Relaxed structures: Ag3In with Al on 2 of 5 In sites

The cell and atoms relaxed within their starting symmetry. The learned potential PET-MAD chose the sites of any additives.

The crystal (Ag15Al2In3), relaxed in r2SCAN:
{"group": "C2/m", "cell": {"a": 17.312, "b": 5.897, "c": 7.163, "beta": 104.8}, "sites": [["Ag", "2d", 0, 0.5, 0.5], ["Ag", "4e", 0.25, 0.25, 0], ["Ag", "4i", 0.102, 0, 0.9014], ["Ag", "4i", 0.2009, 0.5, 0.3005], ["Ag", "8j", 0.0537, 0.2454, 0.2013], ["Ag", "8j", 0.1549, 0.25, 0.595], ["Al", "4i", 0.2005, 0, 0.2954], ["In", "2c", 0, 0, 0.5], ["In", "4i", 0.0986, 0.5, 0.894]]}
